Relaxed surfaces of Mg7Ru2Rb3F27N6H24 (R-3)

Miller indices refer to the conventional cell with roughly a = 10.0 Å, c = 21.3 Å. A slab's termination, or an adsorbate's site, needn't be the most stable one. Unless it was free, the lattice is the bulk crystal's, which may come from another functional.

A (10-11) slab (54 F, 48 H, 14 Mg, 12 N, 6 Rb and 4 Ru atoms), relaxed in r2SCAN with the first 77 atoms held:
138
Lattice="9.1231 0 0 -3.6528 8.3599 0 0 0 33.4472" pbc="T T F"
H 2.486 0.869 12.324
Rb 2.741 4.176 12.528
F 5.38 8.349 12.534
Mg 0.003 1.969 12.918
F -1.888 6.237 12.919
F 4.591 1.998 12.987
H 2.155 7.434 13.027
H 3.603 8.273 12.976
F 0.015 3.936 13.326
H 5.834 0.693 13.39
H 6.806 3.371 13.451
N 2.708 8.178 13.461
F 1.843 1.767 13.786
F 4.589 5.893 13.88
Ru -0.009 5.976 13.869
H 5.669 4.426 14.079
N 6.428 3.78 14.309
F 0.004 8.032 14.391
H 2.895 7.955 14.444
F 8.289 1.643 14.714
Mg 3.621 1.65 14.737
H 7.158 4.303 14.803
F 1.869 5.683 14.785
H 6.073 3.022 14.898
F 3.644 3.585 15.202
Rb -2.744 7.765 15.202
H 1.214 4.148 15.507
F 5.419 1.488 15.619
H 0.13 2.867 15.602
F -1.001 5.528 15.691
Mg 3.667 5.52 15.667
F 3.631 7.498 16.014
H 0.74 7.575 15.961
N 0.86 3.39 16.096
H 1.619 2.745 16.326
Ru 7.297 1.195 16.536
F 2.699 1.278 16.524
F 5.445 5.403 16.619
N 0.927 7.352 16.943
H 0.482 3.8 16.954
H 1.454 6.478 17.015
F 7.273 3.234 17.079
F 2.697 5.173 17.417
H 0.032 7.257 17.428
H 1.48 8.097 17.378
F 0.053 0.934 17.486
Mg -1.838 5.201 17.487
Rb 4.547 2.994 17.877
F -1.745 7.182 17.871
H 4.802 6.301 18.081
Mg 1.88 0.818 18.312
F 6.276 0.775 18.335
F -0.004 4.944 18.32
H 4.81 7.929 18.406
H 7.767 2.735 18.755
F 1.81 2.789 18.797
N 4.531 7.011 18.765
H 3.519 6.981 18.912
F 3.644 0.6 19.208
Mg 1.818 4.78 19.208
F 6.379 4.78 19.208
H 0.116 2.58 19.503
F 1.825 6.772 19.619
N -0.896 2.549 19.65
H 4.992 6.825 19.66
H 7.948 1.631 20.01
F 1.012 0.426 20.081
Mg 5.408 0.382 20.103
F 3.639 4.617 20.096
H -1.167 3.26 20.335
F 5.38 2.379 20.545
Rb -0.912 6.566 20.539
F 7.235 0.267 20.929
Mg 5.473 4.359 20.929
H 2.155 1.464 21.038
H 3.603 2.304 20.987
F 0.938 4.388 20.998
H 5.222 4.921 7.956
F 1.135 2.135 8.308
H 3.956 5.852 8.672
F 2.899 6.993 8.67
N 4.816 5.245 8.826
Rb 8.183 0.763 9.419
H 4.629 4.425 9.408
H 5.499 5.831 9.352
F 6.449 2.914 9.562
Mg 1.901 3.008 9.684
F 1.676 4.897 9.889
H -1.643 3.93 10.128
H -0.132 4.79 10.17
F 3.68 2.683 10.259
F -2.777 6.834 10.385
Mg 2.079 6.846 10.367
H -1.586 5.569 10.544
N -1.058 4.684 10.588
F 5.445 0.404 10.695
H 3.318 0.723 10.89
F 0.918 2.369 11.189
Mg 5.519 2.409 11.188
H -1.721 8.131 11.156
F 3.69 6.534 11.297
N 2.759 0.216 11.577
H -0.923 4.445 11.573
F 5.429 4.387 11.652
F 0.93 6.461 11.986
H -0.305 7.839 11.979
F 7.309 2.21 12.108
Mg 5.449 6.352 12.115
F 5.525 6.371 21.337
H 2.204 3.087 21.392
N 2.71 2.206 21.478
F 7.306 4.112 21.818
F 0.864 8.293 21.821
Ru 9.11 0.025 21.898
H 2.095 5.842 21.895
H 3.395 6.824 22.145
F -0.14 2.059 22.434
H 2.885 1.984 22.463
Mg -0.038 3.993 22.625
N 2.796 6.121 22.579
F 4.668 4.08 22.669
H 3.382 5.295 22.786
F -1.852 8.031 22.837
F -0.337 5.827 23.287
H 2.345 6.559 23.421
Mg -0.04 7.825 23.474
Rb 6.268 1.638 23.567
H 5.45 5.027 23.632
F 4.577 7.953 23.659
F 1.433 3.695 23.887
H -2.224 5.851 23.914
F 3.436 1.381 24.069
H 5.434 6.66 24.13
N 5.934 5.743 24.24
F 1.523 7.533 24.444
Ru 2.939 3.086 25.059
H 5.899 5.408 25.198
F 4.773 3.343 25.546

A (01-12) slab (54 F, 48 H, 14 Mg, 12 N, 6 Rb and 4 Ru atoms), relaxed in r2SCAN with the first 51 atoms held:
138
Lattice="9.1231 0 0 0 9.9906 0 0 0 29.2193" pbc="T T F"
H 1.078 5.717 12.22
F 7.31 5.806 12.25
Mg 0 0 12.52
F 4.562 0 12.52
Rb 4.562 4.995 12.52
H 0.364 7.218 12.47
H 8.759 2.773 12.571
F 1.813 4.185 12.791
H 8.046 4.273 12.821
F 1.822 9.181 12.92
H 2.985 1.812 13.067
N 8.233 3.353 13.23
Mg 3.656 8.359 13.211
F 8.244 8.32 13.276
H 7.337 2.907 13.443
F 5.56 2.507 13.647
F 5.496 7.542 13.568
N 2.713 1.688 14.045
F 2.818 6.724 14.023
Mg 7.274 6.71 14.043
H 1.701 1.552 14.108
H 8.785 3.449 14.086
F 0.007 0.86 14.362
H 3.174 0.859 14.431
F 9.071 5.905 14.44
H 2.992 2.525 14.566
Rb 6.394 0 14.748
H 1.336 8.77 14.653
Ru 1.827 4.995 14.752
F 6.352 5.054 14.811
F 3.668 9.207 15.032
F 3.706 4.077 15.111
H 0.603 7.401 15.239
F 0.806 3.302 15.49
Mg 5.533 3.346 15.512
H 3.783 6.744 15.535
N 0.958 8.326 15.495
F 7.297 2.498 15.872
H 5.272 6.09 15.869
F 7.297 7.493 15.872
H 0.199 8.896 15.875
Mg 9.061 1.649 16.232
N 4.512 6.66 16.249
H 1.687 8.242 16.209
F 4.664 1.693 16.254
H 4.867 7.585 16.505
F 1.764 0.918 16.633
F 1.803 5.778 16.712
F 8.241 9.932 16.933
Ru 3.644 0 16.992
Rb 8.2 4.995 16.996
F 7.847 7.747 7.512
H 4.936 3.123 7.766
Rb 0.724 4.737 7.879
F 4.544 6.817 7.951
F 0.67 9.868 8.074
F 7.359 3.864 8.541
Ru 6.492 6.709 8.646
H 8.789 0.916 8.745
N 4.589 3.022 8.713
H 3.543 2.922 8.775
Mg 0.103 8.269 8.822
F 1.837 7.347 8.939
H 7.926 2.41 8.981
H 5.025 2.186 9.174
F 2.007 2.648 9.151
H 4.883 3.847 9.239
N 8.172 1.483 9.375
H 7.288 1.013 9.596
Mg 3.521 6.591 9.584
F 8.413 6.554 9.601
Rb 2.719 0.098 10.049
F 5.469 0.889 10.025
F 5.299 5.601 10.005
F 2.682 4.987 10.182
H 6.31 7.79 10.208
H 8.676 1.626 10.253
Ru 7.31 4.874 10.323
F 0.039 4.102 10.596
F 0.01 9.05 10.647
H 5.936 9.327 10.869
Mg 1.875 3.305 10.993
H 0.415 6.564 10.953
F 6.357 3.27 11.06
N 6.401 8.448 11.093
H 7.394 8.625 11.223
F 3.575 7.565 11.272
F 3.648 2.478 11.453
F 0.875 1.654 11.647
H 1.822 7.104 11.675
N 0.922 6.649 11.83
Mg 5.498 1.627 11.874
H 6.02 8.048 11.954
F 7.343 0.843 12.14
H 4.148 6.232 17.121
H 2.359 4.223 17.245
H 2.441 2.544 17.302
F 5.445 4.124 17.326
F 5.45 9.121 17.313
F 2.692 8.338 17.647
N 2.772 3.415 17.719
H 3.795 3.502 17.659
Mg 7.356 8.205 17.743
F 0.004 2.485 18.005
F 0.055 7.461 18.038
H 6.969 1.689 18.113
F 6.381 6.609 18.317
Mg 1.815 6.629 18.616
H 2.474 3.451 18.696
F 3.663 5.848 18.712
F 3.585 0.806 18.854
N 6.522 1.525 19.01
H 6.216 0.554 19.05
H 5.768 2.206 19.129
Mg 5.521 5.055 19.231
F 0.824 5.055 19.294
F 7.357 4.228 19.489
F 7.271 8.964 19.495
Rb 0.752 9.952 19.543
H 4.753 8.419 19.687
H 7.236 1.673 19.787
Mg 9.098 3.367 19.756
F 4.64 3.352 19.863
F 1.811 2.675 20.226
H 8.647 6.26 20.27
F 1.807 7.571 20.258
H 7.817 7.713 20.396
Mg 3.536 1.962 20.458
H 3.35 7.946 20.484
N 4.354 8.22 20.601
F 8.377 1.942 20.738
N 8.05 6.819 20.885
F 5.636 5.912 20.958
H 7.121 6.329 21.042
H 4.874 7.398 20.969
H 4.387 9.083 21.175
F 3.965 0.676 21.656
H 8.555 7.002 21.743
